Relaxed structures: I-42d CuInSe2(101) on Fm-3m Li2S(111)

3 cells of CuInSe2(101) on 8 of Li2S(111), with [11-1] along [1-21]; the film is strained by +1.0% and −2.4% in the plane and +0.7% along its normal. The learned potential PET-MAD placed the film on the substrate, for up to three pairs of terminations. DFT then relaxed up to 6 Å on each side of the interface, with the rest of the substrate held and the rest of the film rigid, and the same atoms of each slab alone.

The interface (30 Cu, 30 In, 96 Li, 48 S and 60 Se atoms), relaxed in r2SCAN+rVV10:
264
Lattice="0 6.9318 0 -16.0083 0 0 0 0 60.48" pbc="T T F"
Li -16.005 0.002 7.9
Li -12.003 0.002 7.9
Li -8.001 0.002 7.9
Li -3.998 0.002 7.9
Li -14.004 3.468 7.9
Li -10.002 3.468 7.9
Li -6 3.468 7.9
Li -1.997 3.468 7.9
S -14.004 1.157 8.561
S -10.002 1.157 8.561
S -6 1.157 8.561
S -1.997 1.157 8.561
S -16.005 4.623 8.561
S -12.003 4.623 8.561
S -8.001 4.623 8.561
S -3.998 4.623 8.561
Li -16.004 2.313 9.406
Li -12.002 2.313 9.406
Li -8 2.313 9.406
Li -3.998 2.313 9.406
Li -14.003 5.779 9.406
Li -10.001 5.779 9.406
Li -5.999 5.779 9.406
Li -1.997 5.779 9.406
Li -14.006 1.155 11.017
Li -10.004 1.155 11.017
Li -6.002 1.155 11.017
Li -2 1.155 11.017
Li -12.005 4.621 11.017
Li -8.003 4.621 11.017
Li -4.001 4.621 11.017
Li 0.001 4.621 11.017
S -12.005 2.311 11.845
S -8.003 2.311 11.845
S -4.001 2.311 11.845
S 0.001 2.311 11.845
S -14.006 5.777 11.845
S -10.004 5.777 11.845
S -6.002 5.777 11.845
S -2 5.777 11.845
Li -12.006 0 12.645
Li -8.004 0 12.645
Li -4.002 0 12.645
Li 0 0 12.645
Li -14.007 3.466 12.645
Li -10.005 3.466 12.645
Li -6.003 3.466 12.645
Li -2.001 3.466 12.645
Li -12.006 2.311 14.279
Li -8.004 2.311 14.279
Li -4.002 2.311 14.279
Li 0 2.311 14.279
Li -14.007 5.777 14.279
Li -10.005 5.777 14.279
Li -6.003 5.777 14.279
Li -2.001 5.777 14.279
S -12.006 0 15.096
S -8.004 0 15.096
S -4.002 0 15.096
S 0 0 15.096
S -14.007 3.466 15.096
S -10.005 3.466 15.096
S -6.003 3.466 15.096
S -2.001 3.466 15.096
Li -14.007 1.155 15.913
Li -10.005 1.155 15.913
Li -6.003 1.155 15.913
Li -2.001 1.155 15.913
Li -12.006 4.621 15.913
Li -8.004 4.621 15.913
Li -4.002 4.621 15.913
Li 0 4.621 15.913
Li -12.006 0 17.547
Li -8.004 0 17.547
Li -4.002 0 17.547
Li 0 0 17.547
Li -14.007 3.466 17.547
Li -10.005 3.466 17.547
Li -6.003 3.466 17.547
Li -2.001 3.466 17.547
S -14.007 1.155 18.364
S -10.005 1.155 18.364
S -6.003 1.155 18.364
S -2.001 1.155 18.364
S -12.006 4.621 18.364
S -8.004 4.621 18.364
S -4.002 4.621 18.364
S 0 4.621 18.364
Li -12.006 2.311 19.18
Li -8.004 2.311 19.18
Li -4.002 2.311 19.18
Li 0 2.311 19.18
Li -14.007 5.777 19.18
Li -10.005 5.777 19.18
Li -6.003 5.777 19.18
Li -2.001 5.777 19.18
Li -14.007 1.155 20.814
Li -10.005 1.155 20.814
Li -6.003 1.155 20.814
Li -2.001 1.155 20.814
Li -12.006 4.621 20.814
Li -8.004 4.621 20.814
Li -4.002 4.621 20.814
Li 0 4.621 20.814
S -15.988 2.342 21.617
S -8.015 2.301 21.61
S -4.002 2.298 21.632
S -10.002 5.748 21.64
S -14.001 5.771 21.623
S -5.988 5.782 21.619
S -2.026 5.78 21.598
S -12.013 2.318 21.686
Li -4.006 0.004 22.413
Li -0.016 0.013 22.367
Li -6.022 3.466 22.421
Li -2.004 3.471 22.431
Li -7.986 6.92 22.434
Li -9.991 3.417 22.454
Li -13.996 3.497 22.454
Li -12.007 6.921 22.469
Li -9.969 5.781 24.046
Li -2.04 5.771 24.025
Li -7.977 2.241 24.063
Li -4.028 2.35 24.072
Li -0.016 2.361 24.054
Li -14.02 5.814 24.09
Li -5.99 5.751 24.069
Li -11.991 2.243 24.193
S -0.068 0.051 24.697
S -6.045 3.466 24.809
S -2.005 3.5 24.86
S -12.016 6.893 24.891
S -7.954 6.905 24.854
S -9.951 3.274 25.018
S -4.005 6.889 25.014
S -14.019 3.531 25.114
Li -1.897 1.243 25.575
Li -7.899 4.685 25.648
Li -0.165 4.797 25.634
Li -14.113 1.102 25.75
Li -9.982 0.835 25.832
Li -6.047 1.246 25.76
Li -4.049 4.438 25.848
Li -11.744 4.722 25.842
Cu -14.053 4.448 27.141
Cu -3.717 0.213 27.207
Cu -9.263 3.088 27.193
Se -4.131 2.503 27.743
Se -9.604 5.379 27.779
Se -14.611 6.668 27.821
Se -8.078 1.686 28.735
Cu -2.446 3.562 28.935
Se -2.62 5.91 28.889
Cu -13.064 0.984 28.987
Se -13.091 3.336 28.997
Cu -7.796 6.272 28.952
In -0.338 0.102 29.64
In -5.78 2.664 29.659
In -10.992 4.721 29.803
Se -1.005 2.516 30.404
Se -6.429 5.093 30.4
Se -11.694 0.144 30.64
In -9.432 1.352 31.001
In -14.746 3.667 31.003
In -4.103 6.105 31.063
Se -4.694 1.584 31.819
Se -9.906 3.724 31.927
Se -15.343 6.045 31.853
Cu -2.52 2.541 32.301
Cu -7.84 4.867 32.338
Cu -13.304 0.222 32.406
Se -8.242 0.198 33.014
Se -13.578 2.509 33.014
Se -2.906 4.82 33.014
Cu -6.246 1.389 33.637
Cu -11.583 3.7 33.637
Cu -0.91 6.011 33.637
Se -1.499 1.346 34.154
Se -6.835 3.657 34.154
Se -12.171 5.967 34.154
In -9.999 0.238 34.949
In -15.335 2.549 34.949
In -4.663 4.86 34.949
Se -5.354 0.341 35.613
Se -10.69 2.652 35.613
Se -0.017 4.962 35.613
In -3.05 1.392 36.258
In -8.386 3.703 36.258
In -13.722 6.013 36.258
Se -14.238 1.493 37.07
Se -3.566 3.804 37.07
Se -8.902 6.114 37.07
Cu -6.785 0.23 37.549
Cu -12.121 2.541 37.549
Cu -1.448 4.852 37.549
Se -1.845 0.185 38.228
Se -7.181 2.496 38.228
Se -12.517 4.806 38.228
Cu -15.858 1.376 38.851
Cu -5.185 3.687 38.851
Cu -10.521 5.997 38.851
Se -11.11 1.333 39.368
Se -0.438 3.644 39.368
Se -5.774 5.954 39.368
In -3.602 0.225 40.163
In -8.938 2.536 40.163
In -14.274 4.847 40.163
Se -14.965 0.328 40.827
Se -4.292 2.639 40.827
Se -9.629 4.949 40.827
In -12.661 1.379 41.472
In -1.989 3.689 41.472
In -7.325 6 41.472
Se -7.841 1.48 42.284
Se -13.177 3.791 42.284
Se -2.505 6.101 42.284
Cu -0.387 0.217 42.763
Cu -5.723 2.528 42.763
Cu -11.06 4.839 42.763
Se -11.456 0.172 43.442
Se -0.783 2.483 43.442
Se -6.119 4.793 43.442
Cu -9.46 1.363 44.065
Cu -14.796 3.674 44.065
Cu -4.124 5.984 44.065
Se -4.713 1.32 44.581
Se -10.049 3.631 44.581
Se -15.385 5.941 44.581
In -13.213 0.212 45.377
In -2.54 2.523 45.377
In -7.877 4.834 45.377
Se -8.567 0.315 46.041
Se -13.903 2.626 46.041
Se -3.231 4.936 46.041
In -6.263 1.366 46.685
In -11.6 3.676 46.685
In -0.927 5.987 46.685
Se -1.418 1.473 47.485
Se -6.754 3.784 47.485
Se -12.09 6.094 47.485
Cu -10 0.255 48.009
Cu -15.336 2.565 48.009
Cu -4.664 4.876 48.009
Se -5.039 0.223 48.663
Se -10.375 2.533 48.663
Se -15.711 4.844 48.663
Cu -2.949 1.266 49.34
Cu -8.285 3.576 49.34
Cu -13.621 5.887 49.34
Se -14.168 1.302 49.7
Se -3.496 3.613 49.7
Se -8.832 5.924 49.7
In -6.766 0.354 50.655
In -12.102 2.665 50.655
In -1.43 4.975 50.655
In -0.122 1.753 51.264
In -5.458 4.064 51.264
In -10.794 6.375 51.264
Se -2.232 0.357 51.433
Se -7.568 2.668 51.433
Se -12.904 4.978 51.433
Se -10.91 1.538 52.618
Se -0.237 3.848 52.618
Se -5.574 6.159 52.618

The strained slab of I-42d CuInSe2(101) alone (30 Cu, 30 In and 60 Se atoms), relaxed in r2SCAN+rVV10:
120
Lattice="0 6.9318 0 -16.0083 0 0 0 0 38.4" pbc="T T F"
Se -14.964 0.392 6.608
Se -4.292 2.703 6.608
Se -9.628 5.013 6.608
Cu -3.354 0.808 7.357
Cu -8.69 3.119 7.357
Cu -14.026 5.429 7.357
Cu -13.203 0.965 7.992
Cu -2.53 3.276 7.992
Cu -7.867 5.586 7.992
Se -7.825 1.178 8.16
Se -13.162 3.489 8.16
Se -2.489 5.8 8.16
In -0.287 0.185 8.803
In -5.623 2.495 8.803
In -10.96 4.806 8.803
Se -11.714 0.255 9.627
Se -1.042 2.565 9.627
Se -6.378 4.876 9.627
In -9.431 1.416 10.221
In -14.768 3.726 10.221
In -4.095 6.037 10.221
Se -4.635 1.506 11.028
Se -9.971 3.817 11.028
Se -15.307 6.127 11.028
Cu -13.201 0.23 11.522
Cu -2.529 2.541 11.522
Cu -7.865 4.851 11.522
Se -8.234 0.196 12.188
Se -13.57 2.506 12.188
Se -2.898 4.817 12.188
Cu -6.239 1.387 12.81
Cu -11.575 3.697 12.81
Cu -0.903 6.008 12.81
Se -1.492 1.343 13.327
Se -6.828 3.654 13.327
Se -12.164 5.965 13.327
In -9.991 0.236 14.123
In -15.327 2.546 14.123
In -4.655 4.857 14.123
Se -5.346 0.338 14.786
Se -10.682 2.649 14.786
Se -0.01 4.959 14.786
In -3.042 1.389 15.431
In -8.378 3.7 15.431
In -13.714 6.01 15.431
Se -14.23 1.49 16.244
Se -3.558 3.801 16.244
Se -8.894 6.112 16.244
Cu -6.777 0.228 16.723
Cu -12.113 2.538 16.723
Cu -1.441 4.849 16.723
Se -1.837 0.182 17.401
Se -7.173 2.493 17.401
Se -12.509 4.804 17.401
Cu -15.85 1.373 18.024
Cu -5.178 3.684 18.024
Cu -10.514 5.995 18.024
Se -11.103 1.33 18.541
Se -0.43 3.641 18.541
Se -5.767 5.952 18.541
In -3.594 0.223 19.336
In -8.93 2.533 19.336
In -14.266 4.844 19.336
Se -14.957 0.325 20
Se -4.285 2.636 20
Se -9.621 4.946 20
In -12.653 1.376 20.645
In -1.981 3.687 20.645
In -7.317 5.997 20.645
Se -7.833 1.477 21.457
Se -13.169 3.788 21.457
Se -2.497 6.098 21.457
Cu -0.38 0.215 21.937
Cu -5.716 2.525 21.937
Cu -11.052 4.836 21.937
Se -11.448 0.169 22.615
Se -0.776 2.48 22.615
Se -6.112 4.791 22.615
Cu -9.453 1.361 23.238
Cu -14.789 3.671 23.238
Cu -4.117 5.982 23.238
Se -4.705 1.317 23.755
Se -10.041 3.628 23.755
Se -15.378 5.938 23.755
In -13.205 0.21 24.55
In -2.533 2.52 24.55
In -7.869 4.831 24.55
Se -8.56 0.312 25.214
Se -13.896 2.623 25.214
Se -3.224 4.933 25.214
In -6.256 1.363 25.859
In -11.592 3.673 25.859
In -0.92 5.984 25.859
Se -1.41 1.47 26.659
Se -6.747 3.781 26.659
Se -12.083 6.091 26.659
Cu -9.993 0.252 27.183
Cu -15.329 2.563 27.183
Cu -4.657 4.873 27.183
Se -5.032 0.22 27.836
Se -10.368 2.531 27.836
Se -15.704 4.841 27.836
Cu -2.941 1.263 28.514
Cu -8.277 3.573 28.514
Cu -13.614 5.884 28.514
Se -14.16 1.3 28.873
Se -3.488 3.61 28.873
Se -8.824 5.921 28.873
In -6.758 0.351 29.828
In -12.094 2.662 29.828
In -1.422 4.972 29.828
In -0.114 1.751 30.438
In -5.45 4.061 30.438
In -10.787 6.372 30.438
Se -2.224 0.354 30.607
Se -7.561 2.665 30.607
Se -12.897 4.976 30.607
Se -10.902 1.535 31.792
Se -0.23 3.845 31.792
Se -5.566 6.156 31.792

The interface (30 Cu, 30 In, 96 Li, 48 S and 60 Se atoms), relaxed in r2SCAN+rVV10:
264
Lattice="0 6.9318 0 -16.0083 0 0 0 0 60.48" pbc="T T F"
Li -16.005 0.002 7.799
Li -12.003 0.002 7.799
Li -8.001 0.002 7.799
Li -3.998 0.002 7.799
Li -14.004 3.468 7.799
Li -10.002 3.468 7.799
Li -6 3.468 7.799
Li -1.997 3.468 7.799
S -14.004 1.157 8.459
S -10.002 1.157 8.459
S -6 1.157 8.459
S -1.997 1.157 8.459
S -16.005 4.623 8.459
S -12.003 4.623 8.459
S -8.001 4.623 8.459
S -3.998 4.623 8.459
Li -16.004 2.313 9.304
Li -12.002 2.313 9.304
Li -8 2.313 9.304
Li -3.998 2.313 9.304
Li -14.003 5.779 9.304
Li -10.001 5.779 9.304
Li -5.999 5.779 9.304
Li -1.997 5.779 9.304
Li -14.006 1.155 10.916
Li -10.004 1.155 10.916
Li -6.002 1.155 10.916
Li -2 1.155 10.916
Li -12.005 4.621 10.916
Li -8.003 4.621 10.916
Li -4.001 4.621 10.916
Li 0.001 4.621 10.916
S -12.005 2.311 11.743
S -8.003 2.311 11.743
S -4.001 2.311 11.743
S 0.001 2.311 11.743
S -14.006 5.777 11.743
S -10.004 5.777 11.743
S -6.002 5.777 11.743
S -2 5.777 11.743
Li -12.006 0 12.544
Li -8.004 0 12.544
Li -4.002 0 12.544
Li 0 0 12.544
Li -14.007 3.466 12.544
Li -10.005 3.466 12.544
Li -6.003 3.466 12.544
Li -2.001 3.466 12.544
Li -12.006 2.311 14.177
Li -8.004 2.311 14.177
Li -4.002 2.311 14.177
Li 0 2.311 14.177
Li -14.007 5.777 14.177
Li -10.005 5.777 14.177
Li -6.003 5.777 14.177
Li -2.001 5.777 14.177
S -12.006 0 14.994
S -8.004 0 14.994
S -4.002 0 14.994
S 0 0 14.994
S -14.007 3.466 14.994
S -10.005 3.466 14.994
S -6.003 3.466 14.994
S -2.001 3.466 14.994
Li -14.007 1.155 15.811
Li -10.005 1.155 15.811
Li -6.003 1.155 15.811
Li -2.001 1.155 15.811
Li -12.006 4.621 15.811
Li -8.004 4.621 15.811
Li -4.002 4.621 15.811
Li 0 4.621 15.811
Li -12.006 0 17.445
Li -8.004 0 17.445
Li -4.002 0 17.445
Li 0 0 17.445
Li -14.007 3.466 17.445
Li -10.005 3.466 17.445
Li -6.003 3.466 17.445
Li -2.001 3.466 17.445
S -14.007 1.155 18.262
S -10.005 1.155 18.262
S -6.003 1.155 18.262
S -2.001 1.155 18.262
S -12.006 4.621 18.262
S -8.004 4.621 18.262
S -4.002 4.621 18.262
S 0 4.621 18.262
Li -12.006 2.311 19.079
Li -8.004 2.311 19.079
Li -4.002 2.311 19.079
Li 0 2.311 19.079
Li -14.007 5.777 19.079
Li -10.005 5.777 19.079
Li -6.003 5.777 19.079
Li -2.001 5.777 19.079
Li -14.007 1.155 20.713
Li -10.005 1.155 20.713
Li -6.003 1.155 20.713
Li -2.001 1.155 20.713
Li -12.006 4.621 20.713
Li -8.004 4.621 20.713
Li -4.002 4.621 20.713
Li 0 4.621 20.713
S -16.004 2.303 21.492
S -4.011 2.308 21.505
S -13.992 5.78 21.497
S -6.008 5.785 21.507
S -1.996 5.773 21.515
S -11.974 2.307 21.571
S -8.026 2.325 21.565
S -10.008 5.748 21.561
Li -9.996 3.464 22.167
Li -14.029 3.475 22.317
Li -2.005 3.457 22.34
Li -16.002 6.925 22.341
Li -8.008 0 22.359
Li -3.98 0.006 22.353
Li -5.985 3.475 22.36
Li -12.006 6.894 22.382
Li -0.012 2.274 23.936
Li -14.015 5.768 23.948
Li -5.945 5.805 23.934
Li -12.098 2.225 24.02
Li -3.973 2.297 23.969
Li -1.99 5.755 23.974
Li -7.96 2.339 24.09
Li -9.996 5.785 24.073
S -8.035 0.028 24.745
S -14.039 3.453 24.696
S -3.982 0 24.803
S -2.006 3.415 24.762
S -5.947 3.487 24.778
S -15.962 6.916 24.775
S -12.015 6.875 24.824
Li -5.997 1.183 25.517
S -9.762 3.543 25.453
Li -0.011 4.553 25.504
Li -1.953 1.1 25.575
Li -14.016 1.183 25.607
Li -3.972 4.619 25.583
Li -7.699 4.79 25.631
Li -12.232 4.595 25.767
Li -10.056 0.949 25.855
Se -12.176 2.583 27.644
Se -1.357 5.346 27.644
Se -6.41 0.098 27.778
In -9.98 3.818 28.007
Se -10.477 6.321 28.645
Se -15.87 2.078 28.756
Se -5.111 3.968 28.781
In -4.825 1.477 29.127
In -15.669 6.503 29.08
In -8.276 0.379 29.536
In -2.873 4.895 29.642
In -13.581 2.884 29.697
Se -8.687 2.888 30.169
Se -13.856 5.363 30.47
Se -3.117 0.404 30.638
Cu -6.554 3.906 30.725
Cu -11.623 6.378 30.749
Cu -1.004 1.604 30.789
Se -6.966 6.181 31.523
Se -12.248 1.643 31.568
Se -1.542 3.83 31.607
Cu -10.184 2.824 32.084
Cu -15.568 5.092 32.132
Cu -4.997 0.494 32.151
Se -5.541 2.787 32.647
Se -10.84 5.086 32.646
Se -0.151 0.424 32.707
In -14.014 1.657 33.473
In -3.342 3.967 33.473
In -8.678 6.278 33.473
Se -9.369 1.759 34.137
Se -14.705 4.07 34.137
Se -4.033 6.38 34.137
In -1.729 0.5 34.782
In -7.065 2.81 34.782
In -12.401 5.121 34.782
Se -12.917 0.601 35.594
Se -2.245 2.911 35.594
Se -7.581 5.222 35.594
Cu -10.8 1.649 36.073
Cu -0.128 3.959 36.073
Cu -5.464 6.27 36.073
Se -5.86 1.604 36.752
Se -11.196 3.914 36.752
Se -0.524 6.225 36.752
Cu -14.537 0.484 37.375
Cu -3.865 2.795 37.375
Cu -9.201 5.105 37.375
Se -9.79 0.441 37.892
Se -15.126 2.751 37.892
Se -4.454 5.062 37.892
In -7.617 1.644 38.687
In -12.953 3.954 38.687
In -2.281 6.265 38.687
Se -2.972 1.746 39.351
Se -8.308 4.057 39.351
Se -13.644 6.367 39.351
In -11.34 0.487 39.996
In -0.668 2.797 39.996
In -6.004 5.108 39.996
Se -6.52 0.588 40.808
Se -11.856 2.898 40.808
Se -1.184 5.209 40.808
Cu -4.403 1.636 41.287
Cu -9.739 3.946 41.287
Cu -15.075 6.257 41.287
Se -15.471 1.591 41.966
Se -4.799 3.901 41.966
Se -10.135 6.212 41.966
Cu -8.14 0.471 42.589
Cu -13.476 2.782 42.589
Cu -2.804 5.092 42.589
Se -3.392 0.428 43.106
Se -8.728 2.738 43.106
Se -14.065 5.049 43.106
In -1.22 1.631 43.901
In -6.556 3.941 43.901
In -11.892 6.252 43.901
Se -12.583 1.733 44.565
Se -1.911 4.044 44.565
Se -7.247 6.354 44.565
In -4.943 0.473 45.21
In -10.279 2.784 45.21
In -15.615 5.095 45.21
Se -0.123 0.575 46.022
Se -5.459 2.885 46.022
Se -10.795 5.196 46.022
Cu -14.014 1.623 46.501
Cu -3.342 3.933 46.501
Cu -8.678 6.244 46.501
Se -9.074 1.577 47.18
Se -14.41 3.888 47.18
Se -3.738 6.199 47.18
Cu -1.742 0.458 47.803
Cu -7.078 2.768 47.803
Cu -12.415 5.079 47.803
Se -13.011 0.415 48.323
Se -2.338 2.725 48.323
Se -7.675 5.036 48.323
In -10.832 1.577 49.111
In -0.16 3.888 49.111
In -5.496 6.198 49.111
Se -6.079 1.734 49.723
Se -11.415 4.044 49.723
Se -0.743 6.355 49.723
In -14.441 0.427 50.541
In -3.769 2.738 50.541
In -9.105 5.048 50.541
Se -9.554 0.639 51.178
Se -14.89 2.949 51.178
Se -4.218 5.26 51.178
Cu -2.274 0.007 51.368
Cu -7.61 2.318 51.368
Cu -12.946 4.628 51.368
Cu -0.922 2.292 51.956
Cu -6.258 4.603 51.956
Cu -11.594 6.913 51.956
Se -2.951 1.72 52.756
Se -8.287 4.03 52.756
Se -13.623 6.341 52.756

The strained slab of I-42d CuInSe2(101) alone (30 Cu, 30 In and 60 Se atoms), relaxed in r2SCAN+rVV10:
120
Lattice="0 6.9318 0 -16.0083 0 0 0 0 38.4" pbc="T T F"
Se -6.541 0.334 6.601
Se -11.874 2.643 6.6
Se -1.204 4.953 6.603
Se -15.809 1.798 7.776
Se -5.14 4.107 7.776
Se -10.474 6.418 7.777
In -4.889 1.596 7.984
In -10.224 3.909 7.982
In -15.56 6.217 7.984
In -8.184 0.37 8.559
In -13.518 2.682 8.557
In -2.848 4.99 8.559
Se -3.171 0.501 9.517
Se -8.508 2.812 9.516
Se -13.843 5.123 9.518
Cu -1.012 1.623 9.828
Cu -6.349 3.933 9.829
Cu -11.685 6.245 9.829
Se -12.255 1.559 10.575
Se -1.583 3.869 10.576
Se -6.92 6.179 10.577
Cu -4.929 0.463 11.171
Cu -10.265 2.774 11.172
Cu -15.601 5.085 11.172
Se -0.135 0.432 11.733
Se -5.471 2.742 11.733
Se -10.807 5.053 11.733
In -13.981 1.648 12.517
In -3.308 3.959 12.517
In -8.645 6.269 12.517
Se -9.335 1.751 13.181
Se -14.671 4.061 13.181
Se -3.999 6.372 13.181
In -1.695 0.491 13.826
In -7.032 2.802 13.826
In -12.368 5.112 13.826
Se -12.883 0.592 14.638
Se -2.211 2.903 14.638
Se -7.547 5.213 14.638
Cu -10.766 1.64 15.117
Cu -0.094 3.951 15.117
Cu -5.43 6.261 15.117
Se -5.826 1.595 15.796
Se -11.162 3.906 15.796
Se -0.49 6.216 15.796
Cu -14.503 0.476 16.419
Cu -3.831 2.786 16.419
Cu -9.167 5.097 16.419
Se -9.756 0.432 16.936
Se -15.092 2.743 16.936
Se -4.42 5.053 16.936
In -7.583 1.635 17.731
In -12.919 3.946 17.731
In -2.247 6.256 17.731
Se -2.938 1.738 18.395
Se -8.274 4.048 18.395
Se -13.61 6.359 18.395
In -11.306 0.478 19.04
In -0.634 2.789 19.04
In -5.97 5.099 19.04
Se -6.486 0.579 19.852
Se -11.822 2.89 19.852
Se -1.15 5.2 19.852
Cu -4.369 1.627 20.331
Cu -9.705 3.938 20.331
Cu -15.041 6.248 20.331
Se -15.437 1.582 21.01
Se -4.765 3.893 21.01
Se -10.101 6.203 21.01
Cu -8.106 0.462 21.633
Cu -13.442 2.773 21.633
Cu -2.77 5.084 21.633
Se -3.358 0.419 22.15
Se -8.695 2.73 22.15
Se -14.031 5.04 22.15
In -1.186 1.622 22.945
In -6.522 3.933 22.945
In -11.858 6.243 22.945
Se -12.549 1.725 23.609
Se -1.877 4.035 23.609
Se -7.213 6.346 23.609
In -4.909 0.465 24.253
In -10.245 2.776 24.253
In -15.581 5.086 24.253
Se -0.089 0.566 25.066
Se -5.425 2.877 25.066
Se -10.761 5.187 25.066
Cu -13.98 1.614 25.545
Cu -3.308 3.925 25.545
Cu -8.644 6.235 25.545
Se -9.04 1.569 26.224
Se -14.376 3.88 26.224
Se -3.704 6.19 26.224
Cu -1.708 0.449 26.846
Cu -7.045 2.76 26.846
Cu -12.381 5.071 26.846
Se -12.977 0.406 27.367
Se -2.305 2.717 27.367
Se -7.641 5.027 27.367
In -10.798 1.569 28.155
In -0.126 3.879 28.155
In -5.462 6.19 28.155
Se -6.045 1.725 28.767
Se -11.382 4.036 28.767
Se -0.709 6.346 28.767
In -14.408 0.418 29.585
In -3.735 2.729 29.585
In -9.072 5.04 29.585
Se -9.521 0.63 30.222
Se -14.857 2.941 30.222
Se -4.184 5.251 30.222
Cu -7.576 2.309 30.412
Cu -12.912 4.62 30.412
Cu -2.24 6.93 30.412
Cu -0.888 2.284 31
Cu -6.224 4.594 31
Cu -11.56 6.905 31
Se -2.917 1.711 31.8
Se -8.254 4.022 31.8
Se -13.59 6.332 31.8
